Relaxed structures from a DFT study of interstitial H in amorphous Ga-Zn oxide (Ga:Zn = 1:5)

They can include metastable forms and reference structures, such as a clean host or a free molecule. Learned potentials proposed many of the starting structures, and made any amorphous part.

A periodic cell (Ga12HO78Zn60, charge +1), relaxed in r2SCAN:
151
Lattice="12.3414 0 0 0 12.3414 0 0 0 12.3414" pbc="T T T"
Zn 3.487 7.581 0.024
Zn 6.342 2.632 0.24
Zn 3.116 10.232 0.287
Ga 0.223 11.68 0.263
Zn 2.847 2.827 0.509
O 0.903 3.802 0.498
Zn 6.392 10.963 0.605
O 4.851 3.768 0.713
O 4.477 11.564 0.697
Zn 11.89 8.304 0.803
O 8.084 2.224 0.85
Ga 1.534 5.479 1.003
Zn 8.659 8.226 0.981
O 9.536 11.974 1.058
Zn 9.198 3.812 1.309
O 12.338 0.722 1.439
O 0.171 6.609 1.418
O 6.878 9.149 1.35
O 0.029 10.196 1.419
Ga 6.226 7.407 1.55
O 2.83 8.732 1.48
O 7.831 6.537 1.68
Ga 8.332 0.739 1.958
Zn 0.206 2.744 2.004
O 10.234 8.647 1.956
Zn 10.444 10.592 2.098
Zn 4.54 4.993 2.2
O 6.906 11.966 2.203
O 2.5 2.279 2.258
O 10.914 3.773 2.41
O 2.599 5.255 2.498
Zn 1.494 9.785 2.618
Zn 11.488 5.62 2.721
Zn 4.276 11.603 2.655
Zn 1.566 0.692 2.774
O 4.997 6.901 2.809
H 5.592 1.134 3.029
Zn 11.085 0.626 3.136
O 8.189 3.902 3.228
Zn 3.825 8.446 3.224
Zn 7 10.166 3.189
O 2.391 11.458 3.28
Zn 8.205 5.843 3.423
O 9.183 1.241 3.539
O 5.011 10.003 3.502
O 4.805 0.983 3.578
Zn 3.669 2.723 3.712
O 0.193 1.681 3.789
O 5.017 4.102 3.845
Ga 9.981 8.211 3.792
Zn 9.793 3.092 3.945
O 10.07 6.342 3.912
O 10.453 11.328 3.912
O 8.313 8.926 4.042
Ga 2.195 5.248 4.326
O 2.2 8.991 4.271
O 0.43 5.845 4.426
Zn 6.757 3.532 4.473
Zn 5.179 6.044 4.702
O 11.416 8.718 4.788
Zn 0.747 7.784 4.882
O 7.032 5.809 4.998
Zn 8.847 12.215 5.047
O 2.356 3.521 5.066
O 6.997 11.288 5.135
O 3.388 6.289 5.242
Zn 2.384 10.889 5.191
Zn 5.629 0.45 5.334
Zn 0.441 2.814 5.259
O 10.871 3.374 5.504
Zn 11.003 5.41 5.518
Zn 5.193 10.209 5.453
Zn 11.287 10.532 5.472
O 6.297 2.214 5.811
Zn 8.003 9.677 5.801
O 5.185 8.48 6.144
O 4.036 11.697 6.127
O 0.714 11.06 6.283
Zn 3.376 7.876 6.428
Ga 7.669 6.442 6.591
O 9.623 10.616 6.557
O 8.768 1.004 6.699
O 1.46 7.935 6.712
O 9.336 5.726 6.769
Zn 10.291 2.184 6.957
Zn 2.761 3.199 7.008
O 0.941 2.269 7.067
O 7.95 8.224 7.101
Zn 0.56 0.349 7.341
O 11.987 5.328 7.343
Ga 7.182 1.74 7.357
Zn 0.618 9.489 7.535
Zn 1.314 6.272 7.627
O 6.29 5.981 7.773
Zn 9.619 8.958 7.806
Zn 5.841 8.078 7.92
Zn 4.315 0.169 7.968
O 11.095 0.664 8.025
O 2.567 4.837 8.123
O 6.242 0.367 8.164
Zn 0.056 3.55 8.224
Ga 10.315 5.265 8.201
Zn 9.432 11.915 8.167
O 3.639 2.03 8.307
Zn 4.33 5.644 8.336
O 3.884 7.513 8.372
O 11.406 8.659 8.419
O 10.388 3.457 8.512
O 7.58 2.948 8.686
Zn 6.858 4.634 9.09
O 1.537 9.858 9.174
O 1.198 0.44 9.27
O 9.324 10.217 9.317
Zn 2.062 2.135 9.646
O 1.178 6.851 9.609
Zn 2.608 8.296 9.56
Zn 9.2 2.458 9.73
O 10.442 6.237 9.749
O 6.318 8.626 9.682
Zn 4.759 2.596 9.828
Ga 11.828 7.5 9.805
O 3.951 11.63 9.782
O 8.814 0.545 9.931
Zn 11.688 0.903 9.876
O 4.948 4.528 9.858
Zn 6.916 0.249 10.017
O 0.75 3.598 10.033
Ga 2.103 11.344 9.993
Zn 1.935 5.12 10.149
Zn 5.066 10.013 10.306
Zn 10.954 10.03 10.296
Zn 7.933 9.547 10.384
O 7.595 5.451 10.646
Zn 6.667 7.142 10.847
O 5.859 1.546 11.066
O 10.696 2.098 11.066
O 3.576 9.046 11.1
O 6.687 10.92 11.066
O 3.207 2.062 11.189
Ga 9.232 6.063 11.198
O 11.427 11.678 11.151
O 11.587 8.52 11.287
O 8.573 7.85 11.436
Zn 4.239 0.432 11.543
Zn 11.67 3.691 11.575
Zn 9.725 0.414 11.668
Zn 4.708 5.091 11.655
O 1.884 11.508 11.835
O 2.721 5.793 11.896
O 10.091 4.823 12.218
O 5.359 6.865 12.304

A periodic cell (Ga12HO78Zn60, charge +1), relaxed in HSE06:
151
Lattice="12.3414 0 0 0 12.3414 0 0 0 12.3414" pbc="T T T"
Zn 3.49 7.584 0.032
Zn 6.337 2.628 0.245
Zn 3.117 10.229 0.268
Ga 0.22 11.669 0.26
Zn 2.849 2.841 0.507
O 0.903 3.804 0.5
Zn 6.379 10.958 0.614
O 4.853 3.781 0.706
O 4.469 11.561 0.702
Zn 11.881 8.298 0.796
O 8.078 2.232 0.867
Ga 1.532 5.478 1.007
Zn 8.648 8.215 0.996
O 9.545 11.985 1.066
Zn 9.198 3.818 1.302
O 12.339 0.713 1.429
O 0.175 6.607 1.418
O 6.87 9.146 1.358
O 0.029 10.191 1.415
O 2.832 8.743 1.478
Ga 6.221 7.409 1.557
O 7.818 6.539 1.697
Ga 8.34 0.745 1.961
Zn 0.187 2.739 1.984
O 10.232 8.646 1.954
Zn 10.447 10.589 2.098
O 2.537 2.255 2.247
Zn 4.532 4.991 2.201
O 6.915 11.977 2.198
O 10.91 3.782 2.398
O 2.591 5.242 2.499
Zn 1.499 9.79 2.617
Zn 11.494 5.626 2.731
Zn 4.253 11.601 2.661
Zn 1.56 0.703 2.758
O 4.987 6.905 2.802
H 5.616 1.065 3.009
Zn 11.087 0.626 3.129
O 8.192 3.903 3.244
Zn 3.823 8.46 3.222
Zn 6.994 10.175 3.193
O 2.373 11.467 3.284
Zn 8.209 5.84 3.436
O 9.19 1.24 3.54
O 5.008 10.011 3.507
O 4.831 0.971 3.568
Zn 3.685 2.713 3.704
O 0.189 1.699 3.767
O 5.019 4.104 3.84
Ga 9.988 8.213 3.788
Zn 9.801 3.092 3.934
O 10.073 6.348 3.915
O 10.464 11.333 3.907
O 8.328 8.938 4.032
Ga 2.2 5.238 4.327
O 2.199 8.997 4.273
O 0.44 5.84 4.43
Zn 6.753 3.534 4.477
Zn 5.178 6.042 4.687
O 11.419 8.715 4.783
Zn 0.752 7.784 4.889
O 7.03 5.822 5.005
O 2.363 3.514 5.061
O 6.999 11.284 5.137
Zn 8.846 12.217 5.053
O 3.388 6.279 5.24
Zn 2.371 10.9 5.192
Zn 5.635 0.453 5.329
Zn 0.444 2.809 5.251
O 10.873 3.373 5.501
Zn 11 5.405 5.523
Zn 5.19 10.219 5.458
Zn 11.284 10.528 5.463
O 6.302 2.212 5.818
Zn 8.012 9.667 5.793
O 4.035 11.706 6.125
O 5.18 8.501 6.162
O 0.705 11.062 6.29
Zn 3.384 7.858 6.433
Ga 7.672 6.44 6.594
O 9.621 10.619 6.552
O 8.765 1.012 6.702
O 1.465 7.931 6.716
O 9.331 5.716 6.778
Zn 10.284 2.193 6.96
Zn 2.754 3.194 7.009
O 0.933 2.27 7.063
O 7.961 8.216 7.094
O 11.983 5.333 7.348
Zn 0.549 0.352 7.351
Ga 7.182 1.742 7.363
Zn 0.629 9.483 7.538
Zn 1.314 6.269 7.632
O 6.294 5.976 7.77
Zn 9.619 8.976 7.808
Zn 5.841 8.062 7.923
Zn 4.321 0.173 7.97
O 11.088 0.67 8.029
O 2.566 4.832 8.122
O 6.246 0.374 8.169
Zn 0.059 3.557 8.221
Ga 10.317 5.263 8.2
Zn 9.428 11.921 8.166
O 3.636 2.028 8.31
Zn 4.331 5.635 8.34
O 3.883 7.499 8.376
O 11.407 8.673 8.429
O 10.393 3.461 8.515
O 7.586 2.953 8.68
Zn 6.856 4.634 9.094
O 1.553 9.861 9.167
O 1.194 0.435 9.274
O 9.32 10.221 9.321
O 1.17 6.85 9.609
Zn 2.608 8.294 9.557
Zn 2.062 2.124 9.651
Zn 9.204 2.454 9.726
O 10.438 6.243 9.738
O 6.32 8.627 9.68
Zn 4.745 2.596 9.84
Ga 11.825 7.501 9.799
O 3.946 11.626 9.782
O 8.812 0.548 9.941
Zn 11.681 0.89 9.877
O 4.949 4.525 9.863
Zn 6.914 0.254 10.026
O 0.755 3.596 10.029
Ga 2.103 11.344 9.99
Zn 1.926 5.125 10.149
Zn 5.067 10.011 10.305
Zn 10.956 10.023 10.29
Zn 7.925 9.555 10.382
O 7.6 5.466 10.635
Zn 6.676 7.154 10.859
O 5.852 1.545 11.075
O 10.702 2.096 11.066
O 3.581 9.036 11.097
O 6.68 10.921 11.073
O 3.203 2.053 11.193
Ga 9.232 6.071 11.186
O 11.425 11.669 11.153
O 11.584 8.511 11.28
O 8.578 7.851 11.446
Zn 4.238 0.425 11.54
Zn 11.668 3.694 11.563
Zn 9.737 0.419 11.672
Zn 4.708 5.104 11.655
O 1.874 11.495 11.827
O 2.715 5.797 11.903
O 10.085 4.829 12.202
O 5.362 6.871 12.31

A periodic cell (Ga12HO78Zn60, charge +1), relaxed in r2SCAN:
151
Lattice="12.3414 0 0 0 12.3414 0 0 0 12.3414" pbc="T T T"
Zn 6.313 2.662 0.314
Zn 3.148 10.264 0.295
Ga 0.238 11.685 0.266
Zn 2.898 2.848 0.537
O 0.927 3.825 0.469
Zn 6.373 10.953 0.623
O 4.487 11.596 0.729
Zn 9.585 3.525 0.787
O 4.849 3.83 0.762
Zn 11.877 8.291 0.766
Ga 1.546 5.503 0.98
Zn 8.643 8.183 0.969
O 8.045 2.373 1.112
O 9.556 12.02 1.065
O 6.882 9.133 1.332
O 0.017 0.717 1.443
O 0.14 6.591 1.373
O 2.789 8.745 1.432
O 12.327 10.182 1.38
Ga 6.201 7.411 1.52
O 7.786 6.499 1.674
O 10.212 8.617 1.944
Ga 8.331 0.713 2.013
Zn 0.279 2.735 1.985
Zn 10.419 10.563 2.064
O 6.953 11.903 2.222
O 2.429 2.356 2.273
O 10.863 3.714 2.296
Zn 4.538 5.036 2.296
O 2.599 5.337 2.477
Zn 1.448 9.8 2.591
H 7.805 3.372 2.717
Zn 11.474 5.582 2.661
Zn 4.323 11.764 2.711
Zn 1.622 0.713 2.828
O 4.987 6.99 2.815
Zn 11.13 0.571 3.107
Zn 3.786 8.555 3.156
Zn 6.982 10.114 3.183
O 2.347 11.423 3.27
Zn 8.157 5.836 3.405
O 8.053 3.837 3.54
O 5.005 10.053 3.499
O 9.21 1.219 3.571
O 4.6 0.961 3.779
O 0.173 1.69 3.784
Zn 3.695 2.63 3.772
O 10.037 6.271 3.849
Ga 9.958 8.155 3.771
Zn 9.862 3.045 3.889
O 4.891 4.144 3.912
O 10.461 11.285 3.879
O 8.281 8.855 4.041
O 2.144 8.967 4.229
Ga 2.255 5.253 4.316
O 0.433 5.811 4.372
Zn 6.489 3.821 4.848
Zn 5.213 6.608 4.791
O 11.361 8.636 4.814
Zn 5.989 0.618 4.94
Zn 0.734 7.747 4.851
O 6.989 5.865 5.008
O 2.331 3.546 5.084
O 7.025 11.3 5.127
Zn 8.928 12.183 5.092
Zn 2.34 10.866 5.191
Zn 0.468 2.814 5.252
O 3.37 6.341 5.269
Zn 11.284 10.474 5.44
O 10.874 3.364 5.485
Zn 11.046 5.393 5.463
Zn 5.153 10.289 5.455
Zn 8.01 9.666 5.776
O 6.327 2.26 5.912
O 5.229 8.404 5.997
O 0.635 11.079 6.271
Zn 3.336 7.963 6.407
O 3.824 11.325 6.384
O 9.613 10.633 6.526
Ga 7.707 6.447 6.602
O 8.771 0.993 6.739
O 9.349 5.683 6.703
O 1.424 7.968 6.699
Zn 10.282 2.202 6.96
Zn 2.803 3.183 6.989
O 0.969 2.244 7.059
O 7.968 8.228 7.101
O 12.017 5.326 7.299
Zn 0.54 0.346 7.36
Ga 7.175 1.703 7.426
Zn 0.649 9.544 7.527
Zn 1.351 6.277 7.574
O 6.315 5.981 7.766
Zn 9.625 8.994 7.806
Zn 4.321 0.115 7.9
Zn 5.848 8.093 7.86
O 11.088 0.71 8.08
O 2.601 4.852 8.095
Ga 10.343 5.268 8.142
O 6.234 0.355 8.241
Zn 0.095 3.551 8.165
Zn 9.439 11.937 8.18
O 3.688 2.02 8.297
Zn 4.352 5.672 8.299
O 3.906 7.561 8.316
O 11.42 8.764 8.43
O 10.425 3.475 8.527
O 7.598 2.95 8.721
Zn 6.857 4.633 9.101
O 1.527 9.876 9.198
O 1.194 0.456 9.295
O 9.326 10.259 9.312
Zn 2.632 8.326 9.533
Zn 2.133 2.116 9.622
O 10.402 6.36 9.603
O 1.198 6.864 9.56
O 6.325 8.649 9.632
Zn 9.223 2.484 9.743
Zn 4.805 2.592 9.827
Ga 11.86 7.534 9.754
O 3.967 11.665 9.82
Zn 11.695 0.948 9.923
O 4.947 4.547 9.852
O 8.817 0.578 9.962
O 0.82 3.598 9.964
Ga 2.126 11.362 10.002
Zn 6.915 0.252 10.07
Zn 1.998 5.141 10.097
Zn 11.018 10.049 10.225
Zn 5.078 10.041 10.279
Zn 7.94 9.562 10.371
O 7.617 5.479 10.63
Zn 6.656 7.163 10.814
O 5.905 1.584 11.131
Ga 9.264 6.13 11.085
O 3.591 9.073 11.08
O 6.702 10.915 11.086
O 11.441 11.69 11.141
O 3.247 2.098 11.199
O 10.659 2.155 11.177
O 11.568 8.513 11.254
Zn 11.828 3.729 11.436
O 8.569 7.873 11.414
Zn 9.728 0.331 11.64
Zn 4.254 0.454 11.565
Zn 4.699 5.097 11.661
O 1.894 11.521 11.843
O 2.72 5.816 11.859
O 10.253 4.891 11.993
O 5.351 6.886 12.271
Zn 3.472 7.603 12.329

A periodic cell (Ga12HO78Zn60, charge +1), relaxed in HSE06:
151
Lattice="12.3414 0 0 0 12.3414 0 0 0 12.3414" pbc="T T T"
Zn 6.303 2.659 0.323
Zn 3.152 10.262 0.278
Ga 0.238 11.674 0.263
Zn 2.893 2.863 0.534
O 0.922 3.835 0.469
Zn 6.365 10.945 0.625
O 4.484 11.592 0.727
Zn 9.564 3.57 0.825
O 4.843 3.837 0.759
Zn 11.869 8.291 0.761
Ga 1.542 5.507 0.982
Zn 8.632 8.172 0.979
O 8.036 2.389 1.128
O 9.571 12.045 1.076
O 6.876 9.126 1.335
O 0.022 0.709 1.433
O 0.143 6.595 1.375
O 2.795 8.755 1.431
O 12.329 10.18 1.381
Ga 6.198 7.409 1.526
O 7.775 6.497 1.688
O 10.207 8.622 1.938
Ga 8.335 0.724 2.012
Zn 0.282 2.734 1.98
Zn 10.422 10.565 2.066
O 6.973 11.903 2.207
O 2.426 2.348 2.265
O 10.867 3.727 2.303
Zn 4.527 5.035 2.303
O 2.588 5.328 2.478
Zn 1.459 9.807 2.591
H 7.806 3.371 2.723
Zn 11.487 5.593 2.68
Zn 4.317 11.761 2.714
Zn 1.605 0.712 2.817
O 4.984 6.991 2.814
Zn 11.118 0.581 3.087
Zn 3.786 8.564 3.154
Zn 6.98 10.123 3.183
O 2.342 11.431 3.271
Zn 8.162 5.838 3.418
O 8.054 3.838 3.539
O 5.007 10.056 3.5
O 9.207 1.226 3.569
O 4.61 0.963 3.766
O 0.162 1.693 3.773
Zn 3.693 2.624 3.761
Ga 9.965 8.162 3.763
Zn 9.865 3.047 3.892
O 4.888 4.137 3.909
O 10.039 6.283 3.852
O 10.462 11.297 3.874
O 8.293 8.863 4.031
O 2.15 8.973 4.233
Ga 2.257 5.246 4.317
O 0.44 5.813 4.38
Zn 6.485 3.817 4.842
Zn 5.218 6.614 4.79
O 11.37 8.645 4.795
Zn 5.986 0.623 4.939
Zn 0.741 7.754 4.857
O 6.991 5.864 5.016
O 2.329 3.544 5.082
O 7.024 11.298 5.127
Zn 8.922 12.182 5.092
Zn 0.468 2.807 5.246
Zn 2.335 10.875 5.193
O 3.372 6.333 5.263
Zn 11.282 10.479 5.427
O 10.875 3.367 5.487
Zn 11.046 5.391 5.472
Zn 5.153 10.284 5.456
Zn 8.018 9.658 5.767
O 6.337 2.258 5.913
O 5.231 8.402 5.998
O 0.631 11.075 6.275
Zn 3.342 7.943 6.41
O 3.832 11.337 6.373
O 9.612 10.63 6.52
Ga 7.711 6.444 6.606
O 8.768 0.995 6.739
O 9.349 5.685 6.716
O 1.43 7.961 6.702
Zn 10.275 2.205 6.96
Zn 2.791 3.181 6.992
O 0.96 2.245 7.056
O 7.973 8.222 7.094
O 12.016 5.327 7.305
Zn 0.536 0.346 7.363
Ga 7.177 1.704 7.427
Zn 0.653 9.535 7.529
Zn 1.349 6.274 7.581
O 6.321 5.974 7.763
Zn 9.625 9.007 7.803
Zn 4.327 0.117 7.902
Zn 5.853 8.074 7.861
O 11.085 0.707 8.075
O 2.603 4.849 8.097
Ga 10.348 5.266 8.143
O 6.239 0.36 8.243
Zn 0.094 3.554 8.169
Zn 9.436 11.938 8.178
O 3.683 2.019 8.3
Zn 4.355 5.666 8.307
O 3.909 7.552 8.316
O 11.42 8.762 8.433
O 10.426 3.477 8.523
O 7.602 2.951 8.714
Zn 6.856 4.629 9.108
O 1.541 9.876 9.188
O 1.195 0.446 9.293
O 9.324 10.258 9.313
Zn 2.632 8.323 9.529
Zn 2.131 2.104 9.627
O 10.41 6.352 9.603
O 1.193 6.864 9.562
O 6.327 8.646 9.63
Zn 9.228 2.475 9.734
Ga 11.859 7.533 9.75
Zn 4.788 2.593 9.839
O 3.963 11.658 9.819
Zn 11.695 0.926 9.915
O 4.95 4.545 9.86
O 8.816 0.577 9.972
O 0.823 3.593 9.963
Ga 2.126 11.356 9.998
Zn 6.916 0.26 10.076
Zn 1.985 5.143 10.098
Zn 11.008 10.039 10.231
Zn 5.081 10.036 10.278
Zn 7.932 9.566 10.365
O 7.623 5.489 10.62
Zn 6.666 7.17 10.826
O 5.899 1.586 11.139
Ga 9.265 6.132 11.076
O 3.596 9.064 11.075
O 6.697 10.916 11.087
O 11.441 11.678 11.144
O 3.241 2.088 11.205
O 10.678 2.144 11.155
O 11.57 8.505 11.248
Zn 11.823 3.719 11.434
O 8.577 7.87 11.42
Zn 9.75 0.349 11.647
Zn 4.255 0.446 11.557
Zn 4.695 5.107 11.665
O 1.885 11.506 11.833
O 2.714 5.823 11.864
O 10.238 4.884 11.984
O 5.355 6.888 12.277
Zn 3.478 7.606 12.335

A periodic cell (Ga12HO78Zn60, charge +1), relaxed in r2SCAN:
151
Lattice="12.3414 0 0 0 12.3414 0 0 0 12.3414" pbc="T T T"
Zn 3.473 7.593 0.009
Zn 6.306 2.635 0.326
Zn 3.149 10.25 0.317
Ga 0.238 11.672 0.271
Zn 2.865 2.822 0.525
O 0.911 3.815 0.459
Zn 6.376 10.902 0.619
O 4.498 11.576 0.716
Zn 9.58 3.503 0.775
O 4.832 3.797 0.752
Zn 11.874 8.295 0.772
Ga 1.523 5.493 0.973
Zn 8.635 8.153 0.995
O 8.038 2.357 1.122
O 9.571 12.023 1.08
O 6.871 9.093 1.348
O 0.023 0.714 1.439
O 0.12 6.583 1.366
O 12.338 10.177 1.397
Ga 6.191 7.374 1.546
O 2.798 8.731 1.457
O 7.778 6.466 1.695
Ga 8.318 0.692 2.024
Zn 0.26 2.735 1.984
O 10.209 8.607 1.957
Zn 10.417 10.551 2.076
Zn 4.489 4.998 2.249
O 6.962 11.858 2.202
O 2.404 2.382 2.275
O 10.847 3.712 2.296
O 2.566 5.316 2.48
Zn 1.478 9.815 2.602
H 7.822 3.333 2.705
Zn 11.438 5.59 2.654
Zn 4.385 11.795 2.7
Zn 1.62 0.72 2.813
O 4.957 6.941 2.817
Zn 11.12 0.556 3.103
Zn 3.807 8.531 3.191
Zn 6.983 10.104 3.197
O 2.39 11.45 3.247
Zn 8.139 5.808 3.432
O 8.04 3.795 3.54
O 5.003 10.055 3.493
O 9.203 1.208 3.574
O 4.685 1.053 3.671
O 0.162 1.68 3.781
Zn 3.676 2.651 3.769
Ga 9.951 8.16 3.792
Zn 9.869 3.026 3.891
O 4.906 4.195 3.93
O 10.016 6.272 3.857
O 10.454 11.278 3.883
O 8.28 8.864 4.062
Ga 2.181 5.244 4.31
O 2.165 9.001 4.255
O 0.394 5.834 4.37
Zn 5.128 6.207 4.718
Zn 6.506 3.657 4.818
O 11.357 8.642 4.834
Zn 0.739 7.777 4.857
O 6.98 5.802 5.024
O 2.322 3.537 5.077
Zn 8.851 12.198 5.086
Zn 5.652 0.512 5.177
Zn 2.393 10.931 5.169
O 6.994 11.304 5.165
Zn 0.456 2.788 5.258
O 3.317 6.318 5.262
Zn 11.284 10.493 5.447
O 10.871 3.364 5.488
Zn 11.021 5.396 5.469
Zn 5.182 10.232 5.454
Zn 7.987 9.68 5.8
O 6.189 2.22 5.997
O 5.199 8.448 6.09
O 3.991 11.612 6.196
O 0.683 11.083 6.259
Zn 3.356 7.925 6.41
O 9.615 10.644 6.535
Ga 7.679 6.448 6.597
O 8.754 1.016 6.733
O 9.329 5.681 6.71
O 1.439 7.955 6.699
Zn 10.271 2.206 6.965
Zn 2.797 3.178 6.993
O 0.969 2.239 7.063
O 7.972 8.222 7.102
O 12.007 5.327 7.301
Zn 0.538 0.339 7.365
Ga 7.163 1.693 7.445
Zn 0.656 9.533 7.513
Zn 1.346 6.271 7.582
O 6.305 5.977 7.78
Zn 9.63 8.988 7.795
Zn 4.341 0.142 7.945
Zn 5.832 8.086 7.895
O 11.084 0.707 8.075
O 2.591 4.838 8.098
Ga 10.331 5.27 8.144
Zn 0.087 3.553 8.162
Zn 9.432 11.931 8.172
O 6.256 0.325 8.268
O 3.681 2.025 8.314
Zn 4.348 5.65 8.319
O 3.887 7.522 8.346
O 11.427 8.768 8.428
O 10.419 3.476 8.534
O 7.59 2.94 8.738
Zn 6.86 4.631 9.102
O 1.561 9.873 9.166
O 1.187 0.445 9.3
O 9.318 10.245 9.31
Zn 2.122 2.108 9.626
O 10.395 6.362 9.606
O 1.185 6.854 9.568
Zn 2.625 8.308 9.552
Zn 9.217 2.479 9.75
O 6.32 8.62 9.662
Zn 4.805 2.583 9.843
Ga 11.852 7.536 9.757
O 3.965 11.648 9.807
Zn 11.682 0.938 9.923
O 4.949 4.529 9.862
O 8.831 0.566 9.965
O 0.813 3.588 9.962
Ga 2.121 11.351 10.007
Zn 6.933 0.233 10.094
Zn 1.988 5.135 10.1
Zn 11 10.048 10.23
Zn 5.076 10.021 10.297
Zn 7.943 9.532 10.372
O 7.619 5.458 10.643
Zn 6.654 7.138 10.842
O 5.905 1.565 11.137
Ga 9.263 6.119 11.091
O 3.585 9.062 11.096
O 6.707 10.891 11.086
O 11.442 11.683 11.146
O 3.24 2.07 11.2
O 10.65 2.15 11.185
O 11.574 8.52 11.257
Zn 11.818 3.724 11.426
O 8.57 7.856 11.435
Zn 4.26 0.434 11.563
Zn 9.73 0.324 11.653
Zn 4.687 5.083 11.662
O 1.894 11.5 11.846
O 2.711 5.807 11.865
O 10.252 4.88 11.996
O 5.343 6.858 12.288

A periodic cell (Ga12HO78Zn60, charge +1), relaxed in HSE06:
151
Lattice="12.3414 0 0 0 12.3414 0 0 0 12.3414" pbc="T T T"
Zn 3.48 7.596 0.015
Zn 6.294 2.629 0.336
Zn 3.152 10.248 0.3
Ga 0.238 11.662 0.268
Zn 2.856 2.837 0.52
O 0.906 3.825 0.458
Zn 6.37 10.895 0.623
O 4.824 3.804 0.748
O 4.495 11.573 0.715
Zn 9.55 3.56 0.826
Zn 11.866 8.296 0.768
Ga 1.518 5.497 0.975
Zn 8.624 8.143 1.005
O 8.025 2.375 1.14
O 9.588 12.05 1.09
O 0.028 0.707 1.427
O 0.123 6.587 1.37
O 6.865 9.085 1.352
O 12.34 10.175 1.398
O 2.805 8.741 1.457
Ga 6.189 7.371 1.551
O 7.768 6.463 1.71
Ga 8.322 0.704 2.023
Zn 0.261 2.735 1.979
O 10.204 8.612 1.951
Zn 10.419 10.553 2.077
Zn 4.476 4.998 2.248
O 6.984 11.858 2.187
O 2.4 2.375 2.266
O 10.853 3.728 2.307
O 2.553 5.307 2.482
Zn 1.49 9.82 2.601
H 7.825 3.333 2.711
Zn 11.454 5.604 2.676
Zn 4.377 11.795 2.701
Zn 1.602 0.72 2.8
O 4.952 6.94 2.81
Zn 11.108 0.565 3.082
Zn 3.811 8.541 3.19
Zn 6.981 10.115 3.2
O 2.383 11.459 3.249
Zn 8.145 5.812 3.447
O 8.045 3.797 3.539
O 5.004 10.061 3.496
O 9.2 1.217 3.572
O 4.692 1.057 3.659
O 0.149 1.684 3.77
Zn 3.674 2.648 3.754
Ga 9.959 8.168 3.785
Zn 9.874 3.028 3.897
O 4.909 4.192 3.922
O 10.02 6.285 3.864
O 10.454 11.291 3.877
O 8.293 8.869 4.051
Ga 2.183 5.238 4.312
O 2.172 9.007 4.258
O 0.401 5.835 4.379
Zn 5.128 6.189 4.701
Zn 6.506 3.649 4.809
O 11.368 8.653 4.814
Zn 0.748 7.784 4.865
O 6.981 5.8 5.032
O 2.322 3.535 5.073
Zn 8.839 12.202 5.085
Zn 5.634 0.517 5.18
Zn 2.387 10.939 5.167
O 6.994 11.298 5.162
Zn 0.456 2.782 5.251
O 3.32 6.307 5.259
Zn 11.28 10.5 5.434
O 10.874 3.366 5.492
Zn 11.021 5.396 5.481
Zn 5.186 10.239 5.457
Zn 7.996 9.669 5.791
O 6.198 2.216 5.996
O 5.198 8.466 6.105
O 3.997 11.626 6.189
O 0.68 11.08 6.263
Zn 3.367 7.906 6.414
O 9.614 10.639 6.53
Ga 7.681 6.442 6.601
O 8.751 1.018 6.734
O 9.328 5.679 6.723
O 1.448 7.949 6.703
Zn 10.266 2.206 6.966
Zn 2.785 3.177 6.997
O 0.96 2.242 7.059
O 7.979 8.212 7.095
O 12.006 5.33 7.309
Zn 0.535 0.34 7.366
Ga 7.163 1.693 7.445
Zn 0.661 9.523 7.514
Zn 1.346 6.27 7.589
O 6.31 5.969 7.778
Zn 9.631 8.999 7.792
Zn 4.346 0.147 7.95
Zn 5.836 8.07 7.898
O 11.081 0.701 8.067
O 2.592 4.835 8.101
Ga 10.334 5.266 8.146
Zn 0.088 3.557 8.166
Zn 9.43 11.929 8.168
O 6.26 0.33 8.271
O 3.675 2.024 8.317
Zn 4.351 5.642 8.327
O 3.889 7.51 8.35
O 11.428 8.764 8.431
O 10.422 3.476 8.529
O 7.596 2.941 8.729
Zn 6.859 4.626 9.109
O 1.576 9.873 9.156
O 1.19 0.435 9.296
O 9.317 10.242 9.312
Zn 2.626 8.306 9.547
Zn 2.119 2.098 9.63
O 10.403 6.351 9.608
O 1.18 6.854 9.571
Zn 9.223 2.467 9.739
O 6.323 8.618 9.662
Ga 11.85 7.534 9.752
O 3.962 11.641 9.805
Zn 11.685 0.913 9.911
Zn 4.789 2.583 9.856
O 4.951 4.525 9.87
O 8.83 0.563 9.974
O 0.816 3.585 9.962
Ga 2.123 11.346 10.003
Zn 6.934 0.239 10.1
Zn 1.975 5.137 10.102
Zn 10.992 10.036 10.235
Zn 5.079 10.016 10.296
Zn 7.936 9.537 10.368
O 7.624 5.469 10.633
Zn 6.665 7.146 10.852
O 5.898 1.566 11.145
Ga 9.264 6.121 11.082
O 3.59 9.053 11.092
O 6.702 10.891 11.089
O 11.443 11.669 11.148
O 3.233 2.058 11.205
O 10.674 2.134 11.155
O 11.575 8.509 11.251
Zn 11.809 3.712 11.424
O 8.578 7.852 11.442
Zn 4.261 0.425 11.556
Zn 9.755 0.342 11.658
Zn 4.684 5.093 11.664
O 1.886 11.486 11.836
O 2.706 5.813 11.872
O 10.233 4.871 11.988
O 5.349 6.859 12.293
